Relaxed structures: amorphous SiO2/HfO2 with an oxide layer of 75% Nd and 25% Ga

Each slab has the added oxide between SiO2 below and HfO2 above. Learned potentials melted, quenched and relaxed it. DFT then relaxed only its middle, for up to 12 steps.

A slab (Ga2Hf24Nd6O108Si24), relaxed in r2SCAN:
164
Lattice="10.5 0 0 0 10.5 0 0 0 30" pbc="T T F"
O 4.485 0.013 5.168
O 4.401 7.62 5.23
O 4.502 2.638 5.714
O 2.312 8.982 5.808
Si 3.951 9.093 5.767
O 3.802 5.15 5.91
Si 5.057 1.201 6.165
O 6.688 1.162 6.33
O 2.048 3.235 6.542
Si 4.222 6.594 6.511
Si 3.596 3.694 6.558
O 0.42 6.954 6.945
Si 1.615 8.083 7.017
O 8.996 0.065 7.217
O 10.227 4.294 7.167
O 4.698 9.013 7.23
O 5.656 6.439 7.253
O 8.428 6.353 7.443
O 2.917 7.122 7.426
Si 7.608 0.792 7.646
Si 0.862 3.185 7.642
O 4.47 0.941 7.682
Si 9.959 5.845 7.684
O 0.477 1.61 7.825
O 0.916 9.347 7.818
Si 10.395 0.1 8.079
O 4.059 3.789 8.106
Si 6.963 6.134 8.146
O 6.933 4.547 8.436
Si 5.059 10.08 8.378
O 8.03 2.126 8.517
O 6.671 10.283 8.545
O 1.39 3.783 9.069
O 10.214 5.819 9.276
Si 7.154 3.214 9.351
Si 4.199 3.076 9.53
O 6.801 6.995 9.512
O 5.719 2.538 9.621
O 10.106 0.106 9.654
O 4.413 9.458 9.715
O 3.364 1.78 10.053
Si 0.846 4.963 10.13
O 8.592 8.677 10.371
O 3.93 4.239 10.623
O 1.887 6.118 10.654
Si 7.373 7.746 10.815
Si 9.147 10.118 10.822
O 7.737 3.323 10.903
O 7.978 0.683 11.121
Si 4.666 9.155 11.286
O 0.155 4.232 11.356
O 6.268 8.805 11.502
Si 3.215 1.267 11.58
O 1.705 0.758 11.722
O 4.242 0.06 11.996
Si 7.684 2.02 11.993
O 7.682 6.759 12.045
O 4.043 7.846 12.003
Si 3.85 4.108 12.22
O 9.985 9.937 12.181
Hf 2.213 6.881 12.457
O 3.472 2.537 12.6
O 5.314 4.588 12.742
Nd 9.082 4.921 12.723
Si 0.966 10.234 12.735
O 0.206 6.707 12.794
O 6.402 1.848 12.906
O 8.947 2.406 12.973
O 2.784 4.991 13.03
O 1.881 8.961 13.004
Nd 6.199 7.576 13.755
O 0.735 0.507 14.155
Ga 9.576 1.355 14.349
Si 5.537 4.712 14.361
Si 0.216 6.948 14.429
O 7.095 5.126 14.493
O 1.813 7.038 14.747
O 10.018 8.379 14.727
O 4.719 6.091 14.813
O 9.819 5.693 14.918
Nd 5.763 1.188 14.975
O 5.372 9.366 15.012
O 8.286 0.275 15.101
O 4.921 3.427 15.075
O 3.488 0.877 15.249
O 10.411 2.743 15.295
Nd 2.591 2.886 15.297
Nd 2.283 9.446 15.556
O 7.307 7.807 15.834
Hf 9.06 9.212 16.226
Ga 3.812 6.092 16.51
Nd 8.169 5.614 16.587
O 2.506 4.817 16.673
O 3.833 7.944 16.847
Si 10.396 2.563 16.895
Hf 5.801 8.764 16.89
O 0.344 9.876 16.924
O 9.674 7.433 17.28
O 1.387 2.131 17.396
O 7.283 3.514 17.439
O 5.406 5.598 17.414
O 9.329 1.499 17.472
O 4.254 2.65 17.613
O 10.029 4.014 17.607
O 5.51 0.119 17.775
O 7.739 9.24 17.981
O 2.746 10.114 17.989
Hf 5.557 3.884 18.464
Hf 1.375 4.863 18.456
Hf 0.698 0.275 18.708
O 2.425 6.539 18.663
Hf 3.881 1.095 18.781
O 7.651 6.412 18.822
O 5.374 8.296 18.876
Hf 8.469 2.827 18.952
Hf 9.077 7.835 19.079
Hf 3.197 8.249 19.08
O 7.216 1.427 19.59
O 0.004 5.692 19.634
O 10.223 2.1 19.747
O 9.731 9.836 19.712
Hf 6.622 10.044 19.67
O 4.698 5.175 19.887
O 1.528 8.969 19.871
O 2.047 3.806 19.979
Hf 6.013 6.675 19.953
O 7.093 3.826 20.056
O 2.197 1.047 20.165
O 4.71 2.576 20.208
O 4.674 10.474 20.415
O 7.394 8.373 20.544
O 9.894 7.588 20.935
O 4.103 7.688 20.925
Hf 0.943 2.408 21.269
Hf 3.668 4.131 21.343
Hf 6.368 2.338 21.509
Hf 0.548 5.919 21.606
Hf 0.423 9.312 21.627
O 6.869 6.183 21.685
O 7.124 0.299 21.775
O 2.579 5.67 21.92
Hf 3.483 0.579 22.155
O 0.173 4.003 22.201
Hf 8.345 7.622 22.236
O 0.131 0.835 22.297
O 2.731 2.507 22.327
O 5.365 4.131 22.429
O 8.153 2.71 22.493
O 2.197 9.634 22.458
O 1.111 7.545 22.706
Hf 3.202 7.702 22.71
O 9.409 6.044 22.942
O 9.287 9.301 22.854
O 5.199 1.321 22.979
Hf 8.921 0.96 23.413
O 4.319 9.435 23.41
Hf 6.239 9.886 23.392
Hf 6.006 5.844 23.452
Hf 9.045 4.086 23.627
O 6.804 7.914 23.562
O 4.252 6.575 23.954
O 7.391 4.845 24.426
O 9.643 2.431 24.532
O 7.479 0.267 24.583

A slab (Ga2Hf24Nd6O108Si24), relaxed in r2SCAN:
164
Lattice="10.5 0 0 0 10.5 0 0 0 29" pbc="T T F"
O 0.985 2.749 5.11
O 1.237 5.369 5.237
O 4.037 5.784 5.308
O 2.121 0.061 5.484
O 10.129 0.573 5.485
O 2.299 7.861 5.462
O 9.185 4.072 5.693
Si 1.067 1.28 5.819
Si 0.334 4.105 5.807
O 6.572 4.59 5.796
Si 2.515 6.272 5.785
O 8.583 8.67 5.789
O 7.373 2.01 5.872
O 6.233 7.219 5.856
Si 5.492 5.781 6.122
Si 7.741 3.559 6.324
O 6.373 9.893 6.329
Si 1.964 9.177 6.359
Si 9.562 9.841 6.397
Si 7.108 8.425 6.488
Si 7.122 0.737 6.887
O 0.416 9.106 6.909
O 8.574 0.166 7.414
O 1.441 1.63 7.388
O 0.587 4.054 7.408
O 2.531 6.176 7.402
O 5.068 5.57 7.682
O 2.905 9.26 7.685
O 7.752 3.458 7.979
O 3.155 3.699 7.953
O 7.347 8.009 8.048
O 6.284 1.317 8.144
Si 1.657 3.068 8.124
Si 3.575 5.255 8.237
Si 7.119 2.387 9.043
Si 2.799 9.998 9.186
O 3.777 0.865 9.383
O 1.282 10.4 9.468
Si 7.487 7.559 9.581
O 1.212 2.858 9.689
O 0.938 7.388 9.681
O 3.465 5.737 9.762
O 7.511 5.998 9.93
O 5.827 2.885 9.961
O 8.916 8.223 9.998
O 8.264 2.013 10.07
Ga 2.618 7.228 10.328
O 3.322 8.905 10.298
Si 4.529 1.87 10.445
O 6.35 8.309 10.511
Nd 10.242 0.925 10.611
Si 10.265 7.714 10.689
O 3.562 3.143 10.832
Si 2.005 2.977 11.163
Nd 6.974 4.535 11.444
O 10.087 6.396 11.655
O 0.062 8.998 11.686
O 4.959 1.105 11.769
O 1.75 1.589 11.927
O 1.264 4.227 11.853
Si 5.952 7.842 12.002
O 5.541 6.264 12.068
O 2.175 6.631 12.226
Si 0.841 5.673 12.401
O 8.762 3.813 12.727
O 4.658 8.492 12.764
O 9.826 0.592 12.918
O 7.321 7.974 12.922
Nd 3.476 0.117 13.143
Si 10.497 9.64 13.173
O 3.916 4.589 13.57
Hf 3.954 6.602 13.574
O 1.439 9.527 13.843
O 0.192 5.415 13.922
Si 9.291 4.424 14.111
O 9.374 9.004 14.203
Si 7.788 8.639 14.292
O 6.906 9.972 14.614
O 3.89 2.082 14.711
O 8 5.093 14.818
Si 3.869 3.709 14.908
O 5.437 6.651 14.853
Nd 8.908 1.16 14.996
O 2.602 7.021 15.001
O 9.961 3.3 15.11
O 2.392 3.951 15.605
O 3.681 10.111 15.578
O 7.769 7.761 15.705
O 0.443 0.793 15.795
O 5.174 4.04 15.85
Hf 6.42 5.584 16.066
Hf 1.442 5.81 16.063
O 10.401 7.203 16.061
Nd 1.674 9.12 16.212
Ga 3.734 1.251 16.372
Hf 6.259 9.964 16.596
Hf 0.729 2.622 16.65
Si 8.956 7.246 16.75
O 8.162 10.492 16.867
O 5.27 8.375 16.998
O 5.325 1.135 17.341
O 8.369 5.821 17.302
O 2.348 1.622 17.545
O 0.916 4.475 17.538
O 9.455 2.332 17.62
O 2.058 6.736 17.689
O 5.56 6.032 17.905
O 8.962 8.018 18.166
O 0.909 9.812 18.371
O 6.569 9.676 18.834
Hf 5.258 8.057 18.905
Nd 9.099 10.206 18.941
Hf 1.609 5.494 19.222
O 3.912 9.746 19.201
O 3.354 4.397 19.296
Hf 2.021 0.56 19.377
Hf 5.373 0.738 19.415
Hf 8.854 3.029 19.369
O 7.363 4.395 19.4
Hf 8.761 6.155 19.375
Hf 5.144 5.069 19.549
O 10.112 4.501 19.573
O 7.25 1.654 19.844
O 0.191 1.57 19.873
O 3.703 1.726 19.931
O 3.955 6.844 19.903
O 0.144 6.9 19.917
O 6.981 7.071 19.915
O 1.898 0.412 21.525
O 5.407 0.416 21.523
O 8.908 0.415 21.518
O 1.896 5.664 21.527
O 5.405 5.669 21.523
O 8.903 5.668 21.529
O 1.901 2.936 21.725
O 5.404 2.94 21.715
O 8.902 2.943 21.716
O 1.911 8.189 21.722
O 5.41 8.192 21.713
O 8.913 8.19 21.721
Hf 0.15 1.822 22.008
Hf 3.654 1.825 22.01
Hf 7.155 1.824 22.004
Hf 0.16 7.073 22.015
Hf 3.66 7.075 22.008
Hf 7.16 7.075 22.009
Hf 1.902 4.407 23.11
Hf 5.405 4.409 23.104
Hf 8.902 4.408 23.11
Hf 1.911 9.658 23.11
Hf 5.413 9.658 23.105
Hf 8.913 9.661 23.106
O 0.154 0.447 23.48
O 3.656 0.449 23.478
O 7.164 0.449 23.474
O 0.148 3.256 23.537
O 3.656 3.26 23.535
O 7.152 3.259 23.533
O 0.154 5.697 23.487
O 3.652 5.699 23.476
O 7.151 5.701 23.482
O 0.165 8.505 23.542
O 3.666 8.508 23.537
O 7.159 8.508 23.535

A slab (Ga2Hf24Nd6O108Si24), relaxed in r2SCAN:
164
Lattice="10.5 0 0 0 10.5 0 0 0 29" pbc="T T F"
O 5.09 1.649 5.174
O 2.459 2.173 5.19
O 3.092 10.142 5.157
O 7.808 2.2 5.439
O 2.63 7.328 5.464
Si 3.602 1.123 5.659
O 6.095 4.151 5.701
O 10.441 2.784 5.754
O 2.141 4.635 5.847
O 9.418 0.23 5.918
Si 6.279 2.517 5.891
O 0.182 6.115 5.909
Si 3.26 8.761 6.007
Si 1.507 3.139 6.086
Si 9.194 1.832 6.216
Si 1.749 6.162 6.24
O 4.846 8.746 6.23
O 8.343 5.433 6.346
O 9.32 8.074 6.474
O 6.265 6.781 6.646
Si 6.777 5.261 6.691
Si 9.443 6.507 6.845
O 7.219 9.412 6.769
Si 8.832 9.543 6.87
Si 6.088 8.315 7.137
O 3.617 1.126 7.29
O 6.202 2.205 7.49
O 2.619 8.9 7.485
O 1.699 2.822 7.681
O 8.988 1.961 7.84
O 1.749 6.509 7.847
O 6.53 4.688 8.191
Si 3.077 2.262 8.317
O 4.138 3.494 8.417
O 9.324 9.931 8.369
O 9.465 6.393 8.477
Si 5.746 3.326 8.568
Si 2.61 7.685 8.559
O 5.972 8.357 8.769
O 3.969 6.852 8.873
Si 9.087 0.875 9.075
O 0.015 4.12 9.351
Si 9.711 5.454 9.724
O 2.951 1.664 9.804
Si 5.138 7.437 9.843
O 7.739 0.874 9.997
O 10.312 1.24 10.044
O 2.02 8.21 9.957
O 6.092 3.43 10.175
O 8.203 5.141 10.243
Ga 0.187 2.881 10.627
O 5.849 6.178 10.639
Si 6.749 4.814 10.786
O 0.042 6.215 10.92
O 4.432 8.416 10.935
Si 2.601 1.335 11.347
Si 2.825 8.677 11.296
O 2.443 10.251 11.478
Si 7.54 0.623 11.606
O 1.522 2.471 11.813
O 5.976 0.869 11.979
O 9.763 3.998 11.957
O 8.028 9.727 12.152
O 8.305 1.909 12.364
O 7.064 4.331 12.381
Si 10.308 5.622 12.4
O 3.674 1.714 12.533
O 2.49 7.874 12.631
Si 8.434 3.448 12.754
Si 4.904 0.795 13.181
O 9.168 6.329 13.245
O 1.029 5.222 13.382
O 4.638 9.829 13.744
Nd 2.744 3.785 13.849
Nd 8.438 8.765 14.15
O 8.813 3.712 14.286
O 4.334 5.395 14.324
O 5.228 1.833 14.428
Nd 3.708 7.808 14.437
O 9.775 10.451 14.532
Nd 6.388 4.608 14.997
O 10.195 7.757 15.211
Nd 10.039 5.452 15.405
Nd 9.847 1.716 15.564
O 1.512 3.112 15.616
Ga 6.285 1.117 15.72
O 7.598 6.348 15.703
O 2.03 9.395 15.681
O 1.924 6.75 15.803
O 7.139 10.024 15.77
O 7.32 2.628 15.922
Si 1.043 8.152 15.912
O 0.772 1.141 17.484
O 3.307 1.215 17.473
O 8.712 4.588 17.452
O 3.364 4.672 17.485
O 6.131 4.653 17.48
O 0.811 4.838 17.541
O 6.016 1.14 17.593
O 8.618 1.152 17.603
O 6.117 8.123 17.606
O 0.806 8.21 17.555
O 3.367 8.152 17.621
O 8.632 8.203 17.568
Hf 2.143 2.953 17.68
Hf 7.445 6.479 17.77
Hf 2.257 9.995 17.81
Hf 7.474 2.952 17.948
Hf 2.281 6.359 17.927
Hf 7.429 9.83 17.874
Hf 10.045 1.144 19.118
Hf 4.697 1.21 19.122
Hf 4.801 4.655 19.07
Hf 10.045 4.672 19.102
Hf 4.799 8.158 19.114
Hf 9.988 8.179 19.138
O 3.646 2.945 19.258
O 8.927 6.399 19.26
O 3.67 9.957 19.303
O 0.975 2.94 19.426
O 8.944 2.924 19.381
O 3.704 6.371 19.379
O 8.92 9.913 19.383
O 6.18 2.928 19.542
O 6.216 6.371 19.52
O 0.972 6.472 19.542
O 0.979 9.931 19.487
O 6.198 9.902 19.542
O 5.076 1.173 21.217
O 10.327 1.178 21.205
O 5.072 4.668 21.219
O 10.322 4.673 21.205
O 5.073 8.164 21.218
O 10.324 8.175 21.207
O 2.356 1.172 21.401
O 7.604 1.171 21.41
O 2.352 4.677 21.403
O 7.599 4.668 21.418
O 2.353 8.175 21.403
O 7.602 8.17 21.413
Hf 1.238 2.924 21.684
Hf 6.487 2.918 21.705
Hf 1.237 6.425 21.686
Hf 6.487 6.419 21.705
Hf 1.239 9.925 21.687
Hf 6.491 9.92 21.701
Hf 3.822 1.171 22.797
Hf 9.08 1.171 22.796
Hf 3.821 4.672 22.799
Hf 9.079 4.669 22.797
Hf 3.821 8.171 22.799
Hf 9.078 8.171 22.797
O 2.675 2.923 23.213
O 5.117 2.918 23.177
O 7.932 2.918 23.23
O 10.375 2.924 23.162
O 2.675 6.425 23.218
O 5.118 6.416 23.177
O 7.933 6.422 23.227
O 10.373 6.422 23.163
O 2.674 9.923 23.221
O 5.117 9.92 23.168
O 7.931 9.922 23.227
O 10.373 9.926 23.162

A slab (Ga2Hf24Nd6O108Si24), relaxed in r2SCAN:
164
Lattice="10.5 0 0 0 10.5 0 0 0 29" pbc="T T F"
O 4.387 8.602 5.086
O 2.157 7.042 5.226
O 7.006 9.18 5.251
O 1.742 9.541 5.304
O 4.971 0.527 5.496
O 9.665 8.575 5.513
Si 2.89 8.423 5.661
Si 5.517 9.542 5.802
O 5.868 2.868 5.94
O 10.315 5.756 5.905
O 10.125 0.453 6.033
O 2.182 4.626 5.965
O 7.888 6.806 6.009
O 8.047 4.34 6.11
Si 8.16 8.385 6.084
Si 0.329 9.527 6.123
O 3.144 2.26 6.249
Si 1.388 6 6.203
Si 4.702 1.822 6.407
O 0.4 2.81 6.424
Si 8.85 5.644 6.574
Si 1.938 3.24 6.728
Si 7.188 3.207 6.832
Si 9.874 1.693 7.005
O 8.286 2.009 6.988
O 3.113 8.473 7.278
O 5.635 9.435 7.416
O 1.496 6.551 7.734
O 8.072 8.752 7.679
O 0.643 9.047 7.661
O 4.987 1.571 8
O 8.966 5.626 8.198
Si 1.843 8.073 8.202
O 1.97 3.516 8.313
O 6.578 3.609 8.302
O 10.328 1.296 8.49
Si 6.776 9.222 8.543
Si 5.249 2.842 9.05
O 6.886 0.032 9.463
O 3.969 3.734 9.514
Si 9.735 5.181 9.56
O 6.827 7.954 9.629
O 2.328 8.267 9.707
O 9.415 3.566 9.827
Si 2.159 4.032 9.846
Si 10.268 2.116 9.897
O 0.849 5.185 9.869
O 1.254 2.653 10.428
O 4.397 10.076 10.399
O 5.549 2.005 10.451
Si 5.81 0.391 10.627
O 8.896 6.101 10.62
Si 2.952 9.326 10.777
Si 7.757 7.341 10.855
O 9.543 1.429 11.149
O 1.929 10.489 11.098
O 2.666 4.384 11.443
O 8.534 8.482 11.659
O 6.642 6.576 11.761
Nd 2.846 1.834 12.016
O 6.393 0.097 12.093
O 3.271 8.371 12.079
Nd 9.657 3.444 12.563
Nd 8.782 10.377 12.765
Si 3.103 4.939 12.924
O 4.652 5.405 12.953
Si 6.223 5.74 13.046
O 7.104 4.337 13.072
O 0.878 2 13.19
O 2.058 6.024 13.45
O 3.471 0.096 13.49
O 5.428 2.26 13.49
O 8.128 2.087 13.569
Si 3.39 8.951 13.567
Si 6.799 2.972 13.943
O 2.967 3.614 13.871
Hf 5.445 0.338 14.097
O 4.864 8.681 14.231
O 6.635 6.468 14.424
O 7.198 9.888 14.531
O 2.187 8.606 14.597
Ga 1.402 3.007 14.651
O 10.264 3.831 14.794
Ga 2.025 6.763 15.1
Hf 6.58 8.181 15.336
O 9.964 0.065 15.488
O 6.818 3.134 15.55
O 4.816 0.594 15.909
O 0.535 6.56 16.046
O 8.582 8.193 16.016
O 1.983 2.113 16.134
O 3.552 6.612 16.079
Nd 1.857 10.278 16.317
Nd 9.009 2.986 16.528
Si 9.201 9.649 16.563
O 5.985 8.284 17.229
Nd 5.274 2.245 17.292
O 8.52 5.165 17.343
Hf 9.647 6.856 17.314
O 8.049 10.277 17.505
O 10.352 9.035 17.617
Hf 4.175 7.307 17.729
O 3.591 3.802 17.839
O 3.32 9.148 17.82
O 0.266 3.692 17.971
Hf 1.958 2.616 18.099
O 0.87 0.894 18.198
O 7.305 3.033 18.229
O 5.448 5.756 18.465
O 3.467 1.34 18.692
O 7.807 7.099 18.836
Hf 7.117 9.013 18.933
Hf 7.284 5.148 18.998
O 0.112 6.548 18.993
O 6.075 0.638 19.126
O 3.055 6.496 19.143
Hf 3.914 4.82 19.54
Hf 3.757 10.113 19.539
Hf 0.174 4.791 19.643
Hf 10.492 10.225 19.559
O 9.178 1.289 19.794
Hf 7.377 1.907 19.883
O 2.003 3.838 20.017
O 5.36 8.827 19.983
O 5.676 3.743 20.11
O 8.832 4.104 20.108
O 8.856 9.143 20.067
O 1.904 9.512 20.11
O 0.223 5.179 21.73
O 3.723 5.18 21.732
O 7.225 5.176 21.731
O 0.231 10.43 21.726
O 3.73 10.425 21.727
O 7.225 10.428 21.729
O 0.224 2.654 21.924
O 3.726 2.652 21.917
O 7.222 2.651 21.922
O 0.22 7.902 21.925
O 3.724 7.9 21.927
O 7.228 7.898 21.919
Hf 1.975 3.769 22.21
Hf 5.473 3.771 22.212
Hf 8.972 3.769 22.212
Hf 1.973 9.016 22.21
Hf 5.477 9.017 22.211
Hf 8.974 9.019 22.21
Hf 0.226 1.181 23.31
Hf 3.727 1.181 23.308
Hf 7.223 1.183 23.313
Hf 0.219 6.431 23.316
Hf 3.721 6.431 23.317
Hf 7.224 6.433 23.314
O 1.978 2.327 23.734
O 5.472 2.332 23.74
O 8.972 2.332 23.739
O 1.972 5.135 23.686
O 5.471 5.139 23.687
O 8.972 5.139 23.686
O 1.968 7.577 23.74
O 5.477 7.58 23.738
O 8.97 7.583 23.745
O 1.978 10.385 23.681
O 5.478 10.388 23.683
O 8.978 10.392 23.678

A slab (Ga2Hf24Nd6O108Si24), relaxed in r2SCAN:
164
Lattice="10.5 0 0 0 10.5 0 0 0 29" pbc="T T F"
O 2.104 0.169 5.217
O 1.002 2.716 5.154
O 2.278 7.878 5.176
O 9.487 4.816 5.271
O 1.642 5.239 5.283
O 3.65 2.209 5.419
O 10.461 9.365 5.478
Si 0.465 4.179 5.696
Si 2.14 1.703 5.769
Si 1.547 9.244 5.758
O 7.857 9.764 5.825
O 6.905 5.936 5.919
O 4.192 6.049 5.861
Si 2.596 6.413 5.881
O 9.032 7.354 5.862
O 5.622 3.816 6.018
Si 8.516 5.862 6.132
O 6.033 1.217 6.191
Si 9.152 8.893 6.29
Si 4.952 2.414 6.367
Si 5.515 5.344 6.534
Si 6.982 0.121 6.893
O 0.287 3.91 7.286
O 2.01 1.713 7.405
O 2.138 6.531 7.436
O 1.738 9.137 7.361
O 8.753 5.523 7.696
O 6.092 9.52 7.723
O 8.085 0.843 7.876
O 4.447 2.524 7.917
O 9.304 9.105 7.925
O 5.449 5.414 8.17
O 3.814 0.083 8.285
Si 2.284 7.912 8.258
Si 3.244 1.565 8.447
Si 9.769 4.477 8.386
O 3.886 8.082 8.507
Si 4.805 9.402 8.694
Si 9.142 10.466 8.752
O 0.094 0.657 9.107
O 9.266 3.177 9.303
Si 5.773 5.122 9.7
O 9.989 5.555 9.729
O 1.633 8.037 9.738
O 2.897 2.072 9.918
O 7.366 4.844 9.871
O 4.968 3.837 10.181
O 5.475 9.551 10.152
O 8.857 10.166 10.351
O 5.511 6.444 10.595
Si 10.322 0.377 10.716
Si 8.613 5.493 10.666
Si 3.599 3.248 10.839
Si 8.878 2.838 10.897
O 2.574 4.429 11.06
O 7.413 2.292 11.228
Si 1.85 8.612 11.279
O 0.943 9.999 11.443
O 10.007 1.785 11.485
O 8.024 6.764 11.464
O 3.388 9.114 11.524
O 9.145 4.288 11.703
Si 4.975 9.387 11.677
Si 6.405 6.723 11.942
O 4.177 2.46 12.124
Ga 6.021 1.968 12.327
Nd 1.06 5.279 12.333
O 1.409 7.506 12.313
O 5.861 8.201 12.421
O 5.426 0.168 12.561
O 6.185 5.634 13.053
O 1.274 3.222 13.545
O 5.759 2.444 14.065
Nd 3.735 1.163 14.224
O 2.44 5.45 14.393
O 3.686 9.448 14.446
O 8.399 8.827 14.519
Nd 4.939 4.898 14.836
O 8.005 1.657 14.859
Nd 10.125 1.886 14.947
Si 1.933 3.955 14.876
Nd 6.248 8.985 14.878
O 3.267 3.178 15.343
Ga 9.837 8.825 15.529
Si 6.615 1.99 15.596
Nd 2.761 7.872 15.612
O 5.595 0.624 15.701
O 5.177 7.081 15.68
O 0.404 10.413 15.662
O 0.456 7.39 15.754
O 0.646 3.801 15.858
O 6.21 3.517 16.104
O 7.034 1.647 17.376
O 9.71 1.935 17.371
O 4.289 8.937 17.45
O 6.813 8.883 17.423
O 4.351 5.314 17.468
O 9.567 8.904 17.455
O 1.678 1.843 17.647
O 9.65 5.383 17.617
O 1.671 5.498 17.618
O 1.672 8.867 17.594
O 4.505 1.943 17.749
O 6.839 5.482 17.743
Hf 0.403 0.162 17.849
Hf 5.556 7.121 17.818
Hf 5.511 0.14 17.915
Hf 0.365 3.696 17.911
Hf 0.296 7.081 17.862
Hf 5.543 3.725 18.04
Hf 8.272 1.863 19.015
Hf 8.168 8.897 19.044
Hf 3.01 1.908 19.15
Hf 2.971 5.418 19.13
Hf 8.266 5.416 19.12
Hf 2.973 8.898 19.145
O 9.376 0.157 19.24
O 9.345 3.588 19.306
O 4.114 7.143 19.26
O 9.327 7.205 19.318
O 4.102 0.111 19.389
O 6.826 0.136 19.505
O 6.863 3.552 19.54
O 4.073 3.708 19.471
O 6.806 7.276 19.54
O 1.583 0.104 19.558
O 1.579 3.68 19.554
O 1.57 7.168 19.573
O 2.725 1.907 21.234
O 7.972 1.903 21.222
O 2.728 5.405 21.24
O 7.975 5.41 21.224
O 2.725 8.9 21.233
O 7.974 8.902 21.228
O 0.201 1.906 21.423
O 5.446 1.896 21.422
O 0.202 5.402 21.428
O 5.451 5.399 21.431
O 0.2 8.904 21.422
O 5.449 8.896 21.428
Hf 6.563 0.148 21.711
Hf 1.317 0.153 21.713
Hf 6.562 3.648 21.706
Hf 1.319 3.654 21.722
Hf 6.568 7.149 21.716
Hf 1.319 7.153 21.719
Hf 3.981 1.895 22.819
Hf 9.228 1.903 22.807
Hf 3.984 5.396 22.824
Hf 9.229 5.402 22.811
Hf 3.981 8.895 22.819
Hf 9.232 8.903 22.81
O 5.132 0.145 23.244
O 2.689 0.152 23.185
O 7.937 0.159 23.18
O 10.378 0.153 23.236
O 2.689 3.648 23.197
O 5.133 3.642 23.241
O 7.937 3.655 23.173
O 10.377 3.651 23.243
O 5.133 7.145 23.246
O 2.689 7.155 23.196
O 7.939 7.154 23.189
O 10.378 7.155 23.237

A slab (Ga2Hf24Nd6O108Si24), relaxed in r2SCAN:
164
Lattice="10.5 0 0 0 10.5 0 0 0 29" pbc="T T F"
O 3.56 4.599 5.163
O 1.228 3.155 5.366
O 6.222 5.467 5.417
O 5.62 2.829 5.49
O 1.014 5.761 5.516
O 0.452 0.403 5.761
Si 5.069 4.354 5.81
Si 2.032 4.522 5.815
O 8.871 6.285 5.831
O 6.392 0.08 5.874
O 6.923 8.059 5.939
O 0.21 8.219 6.021
Si 7.275 6.494 6.172
Si 0.953 1.858 6.327
Si 10.4 6.647 6.317
Si 6.131 1.59 6.441
Si 10.399 9.663 6.694
Si 7.186 9.444 6.753
O 2.431 1.623 6.937
O 8.786 9.761 6.864
O 7.603 1.926 7.001
O 10.278 2.245 7.381
O 4.848 4.446 7.417
O 2.263 4.556 7.427
O 5.017 1.381 7.595
O 8.531 4.134 7.756
O 7.056 6.276 7.764
Si 8.781 2.547 7.888
O 0.083 6.417 7.928
Si 3.51 1.493 8.129
O 0.661 9.747 8.139
O 6.623 9.384 8.288
Si 3.548 4.322 8.386
Si 7.683 5.137 8.695
O 3.064 0.186 8.938
O 3.448 2.837 9.033
Si 1.434 0.193 9.239
O 1.128 1.787 9.377
O 8.725 2.078 9.42
Si 10.265 5.889 9.441
O 6.862 3.929 9.591
O 0.02 4.272 9.56
O 3.799 5.332 9.617
O 8.633 5.964 9.708
Si 6.579 9.942 9.819
O 6.53 1.058 9.979
Si 7.367 2.46 10.258
Si 0.806 3.1 10.348
O 0.385 6.88 10.516
O 5.179 9.418 10.505
O 5.844 6.402 10.744
O 7.703 9.095 10.714
O 0.957 10.2 10.754
O 1.98 3.9 11.043
Si 4.551 5.497 11.049
Ga 6.849 7.642 11.522
O 0.073 2.213 11.557
O 7.619 2.619 11.815
Si 1.051 0.952 11.895
O 4.974 4.228 11.987
Nd 10.16 8.333 11.974
Si 4.722 9.345 12.044
O 3.459 6.142 12.134
O 2.519 1.448 12.196
O 3.23 8.74 12.185
O 8.152 6.834 12.52
O 4.887 0.224 12.843
O 5.726 8.335 12.866
Nd 2.861 3.605 12.974
Si 2.89 7.373 13.012
O 0.445 0.149 13.2
Nd 7.037 4.144 13.223
O 1.299 7.269 13.195
Si 4.195 0.674 14.22
O 4.375 2.277 14.249
Si 8.447 6.752 14.162
O 9.562 7.889 14.325
O 8.834 5.221 14.427
O 2.75 10.487 14.493
Si 1.244 0.591 14.595
O 3.399 7.368 14.57
O 1.396 2.228 14.655
O 7.169 6.962 15.121
O 6.591 3.75 15.437
Nd 5.382 8.261 15.361
Nd 0.898 7.187 15.518
O 4.996 0.181 15.568
O 0.499 10.279 15.749
O 3.59 4.277 15.845
Hf 5.021 2.779 16.143
O 1.107 4.926 16.138
Ga 1.884 3.189 16.18
O 3.316 1.963 17.144
Nd 7.578 5.263 17.064
O 5.403 6.771 17.25
O 0.881 2.178 17.441
O 9.662 6.666 17.403
O 2.243 6.97 17.539
O 5.799 9.32 17.521
O 9.036 9.266 17.524
O 5.954 1.486 17.599
O 9.409 4.058 17.602
Hf 3.799 5.541 17.581
Hf 0.21 0.069 17.726
O 8.988 1.252 17.666
O 2.28 9.874 17.768
Hf 4.121 0.128 17.864
O 5.23 4.05 17.902
Hf 0.486 5.159 18.129
Hf 7.478 10.445 18.088
O 2.48 4.288 18.436
Hf 2.053 2.452 19.13
Hf 9.268 2.691 19.088
Hf 5.746 7.805 19.102
Hf 9.203 7.831 19.057
O 7.536 3.772 19.226
Hf 2.227 8.174 19.178
O 0.397 9.049 19.186
Hf 5.949 2.704 19.254
O 7.447 6.548 19.316
O 4.072 9.101 19.35
O 3.957 1.406 19.55
O 4.05 6.453 19.52
O 7.44 9.043 19.498
O 0.464 1.149 19.611
O 0.426 3.745 19.635
O 0.474 6.563 19.637
O 7.416 1.237 19.672
O 2.206 2.386 21.257
O 5.708 2.39 21.254
O 9.2 2.393 21.258
O 2.222 7.636 21.25
O 5.715 7.639 21.25
O 9.208 7.64 21.257
O 2.214 5.108 21.45
O 2.211 10.36 21.446
O 5.715 10.364 21.445
O 9.213 10.363 21.449
O 5.714 5.111 21.452
O 9.214 5.114 21.46
Hf 0.461 0.976 21.739
Hf 3.962 0.978 21.735
Hf 7.462 0.982 21.737
Hf 0.466 6.224 21.74
Hf 3.966 6.227 21.736
Hf 7.463 6.23 21.742
Hf 2.212 3.64 22.843
Hf 5.711 3.64 22.842
Hf 9.21 3.641 22.847
Hf 2.216 8.889 22.835
Hf 5.715 8.892 22.835
Hf 9.213 8.893 22.84
O 0.456 2.344 23.213
O 3.961 2.346 23.209
O 7.455 2.348 23.215
O 0.471 7.595 23.207
O 3.97 7.597 23.208
O 7.46 7.599 23.214
O 0.466 4.786 23.272
O 3.96 4.79 23.268
O 7.461 4.791 23.272
O 0.464 10.036 23.266
O 3.963 10.039 23.26
O 7.465 10.042 23.263
